Relaxed crystal structures

GeICl2 (C2/m), relaxed in rev-vdW-DF2:
{"group": "C2/m", "cell": {"a": 6.872, "b": 11.222, "c": 7.88, "beta": 110.17}, "sites": [["Ge", "4i", 0.0473, 0, 0.1659], ["I", "4i", 0.2667, 0, 0.7408], ["Cl", "8j", 0.2391, 0.1557, 0.2689]]}

GeH3Cl (Cmc21), relaxed in rev-vdW-DF2:
{"group": "Cmc2_1", "cell": {"a": 7.079, "b": 5.527, "c": 8.287}, "sites": [["Ge", "4a", 0, 0.0575, 0.2], ["Cl", "4a", 0, 0.3269, -0.0012], ["H", "4a", 0, 0.8138, 0.1126], ["H", "8b", 0.1816, 0.1163, 0.2919]]}

GeH3Cl (Cmc21), relaxed in r2SCAN+rVV10:
{"group": "Cmc2_1", "cell": {"a": 6.939, "b": 5.467, "c": 8.205}, "sites": [["Ge", "4a", 0, 0.06, 0.198], ["Cl", "4a", 0, 0.331, -0.0027], ["H", "4a", 0, 0.8158, 0.1101], ["H", "8b", 0.1838, 0.1174, 0.2905]]}

GeH3I (Cmc21), relaxed in rev-vdW-DF2:
{"group": "Cmc2_1", "cell": {"a": 7.497, "b": 6.06, "c": 8.768}, "sites": [["Ge", "4a", 0, 0.0565, 0.211], ["I", "4a", 0, 0.3646, 0.0045], ["H", "4a", 0, 0.8416, 0.1192], ["H", "8b", 0.1715, 0.0996, 0.3014]]}

GeH2Cl2 (Cmc21), relaxed in rev-vdW-DF2:
{"group": "Cmc2_1", "cell": {"a": 7.36, "b": 6.732, "c": 8.775}, "sites": [["Ge", "4a", 0, 0.0478, 0.195], ["Cl", "4a", 0, 0.2554, 0.0028], ["Cl", "4a", 0, 0.7543, 0.0912], ["H", "8b", 0.1808, 0.0767, 0.2774]]}

GeCl2 (P42/mnm), relaxed in rev-vdW-DF2:
{"group": "P4_2/mnm", "cell": {"a": 6.316, "c": 3.963}, "sites": [["Ge", "2a", 0, 0, 0], ["Cl", "4f", 0.2985, 0.2985, 0]]}

Ge2H7Cl3 (P1), relaxed in rev-vdW-DF2:
{"group": "P1", "cell": {"a": 4.388, "b": 6.541, "c": 8.454, "alpha": 111.02, "beta": 88.82, "gamma": 77.58}, "sites": [["Ge", "1a", 0.028, 0.039, 0.214], ["Ge", "1a", 1.0378, 0.8816, 0.6594], ["Cl", "1a", 0.2101, 0.202, 0.0514], ["Cl", "1a", 0.8489, 0.7354, 0.4133], ["Cl", "1a", 0.6237, 0.5124, 0.8874], ["H", "1a", 0.9033, 0.8534, 0.0848], ["H", "1a", 0.3234, 0.9613, 0.2897], ["H", "1a", 0.7776, 0.2303, 0.3434], ["H", "1a", 0.1657, 0.0734, 0.6418], ["H", "1a", 0.2915, 0.6863, 0.6686], ["H", "1a", 0.753, -0.042, 0.7918], ["H", "1a", 0.8205, 0.4103, 0.9661]]}

Ge2H3I3 (P1), relaxed in rev-vdW-DF2:
{"group": "P1", "cell": {"a": 4.328, "b": 9.253, "c": 6.124, "alpha": 118.31, "beta": 93.99, "gamma": 73.12}, "sites": [["Ge", "1a", 0, 0, 0], ["Ge", "1a", 1.0548, 0.5039, 1.1085], ["I", "1a", 1.1251, 0.4418, 0.4987], ["I", "1a", 0.4187, 0.7593, 0.289], ["I", "1a", 0.7146, 0.1974, 0.8011], ["H", "1a", 0.3483, 1.0061, 0.9967], ["H", "1a", 0.8176, 0.093, 0.2573], ["H", "1a", 0.9459, 0.8274, 0.8155]]}

Ge2H3ICl2 (P1), relaxed in rev-vdW-DF2:
{"group": "P1", "cell": {"a": 4.33, "b": 8.983, "c": 5.921, "alpha": 108.04, "beta": 68.33, "gamma": 74.37}, "sites": [["Ge", "1a", 0, 0, 0], ["Ge", "1a", 0.8324, 0.5317, 0.9081], ["Cl", "1a", 0.7156, 0.5132, 0.5546], ["Cl", "1a", 0.2467, 0.7475, 0.243], ["I", "1a", 0.6684, 0.2226, 0.8666], ["H", "1a", 0.388, 0.8935, 0.753], ["H", "1a", 0.961, 0.12, 0.2663], ["H", "1a", 0.7511, 0.9061, 1.0286]]}

Ge2H6ICl (Cm), relaxed in rev-vdW-DF2:
{"group": "Cm", "cell": {"a": 5.703, "b": 7.169, "c": 8.903, "beta": 90.64}, "sites": [["Cl", "2a", 0.345, 0, 0], ["Ge", "2a", 0.0798, 0, 0.1827], ["H", "2a", 0.843, 0, 0.0998], ["H", "4b", 0.1344, 0.1794, 0.2696], ["I", "2a", 0.6672, 0, 0.4933], ["Ge", "2a", 0.9599, 0, 0.7181], ["H", "2a", 0.2008, 0, 0.6443], ["H", "4b", 0.9007, 0.1788, 0.8041]]}

Ge2H3I2Cl (P1), relaxed in rev-vdW-DF2:
{"group": "P1", "cell": {"a": 4.271, "b": 8.885, "c": 7.255, "alpha": 114.9, "beta": 56.52, "gamma": 88.63}, "sites": [["Ge", "1a", 0, 0, 0], ["Ge", "1a", 0.4109, 0.445, 0.7855], ["I", "1a", 1.1499, 0.522, 0.5363], ["Cl", "1a", 0.0362, 0.7042, 0.1728], ["I", "1a", 0.9751, 0.1246, 0.7403], ["H", "1a", 0.4056, 0.8526, 0.7971], ["H", "1a", 0.9708, 0.1547, 0.2196], ["H", "1a", 0.6322, 0.9428, 0.0958]]}

Ge2H7Cl3 (P1), relaxed in r2SCAN+D4:
{"group": "P1", "cell": {"a": 4.342, "b": 6.629, "c": 8.385, "alpha": 110.76, "beta": 88.8, "gamma": 78.33}, "sites": [["Ge", "1a", 0.028, 0.039, 0.214], ["Ge", "1a", 0.0293, 0.8975, 0.6641], ["Cl", "1a", 0.2038, 0.2054, 0.0544], ["Cl", "1a", 0.8513, 0.7391, 0.4176], ["Cl", "1a", 0.6175, 0.5165, 0.8869], ["H", "1a", 0.8934, 0.8616, 0.086], ["H", "1a", 0.3261, 0.9577, 0.2846], ["H", "1a", 0.7857, 0.2219, 0.3477], ["H", "1a", 0.1589, 0.0828, 0.6416], ["H", "1a", 0.2807, 0.7155, 0.6844], ["H", "1a", 0.7403, 0.9751, 0.7932], ["H", "1a", 0.8084, 0.4184, 0.9675]]}
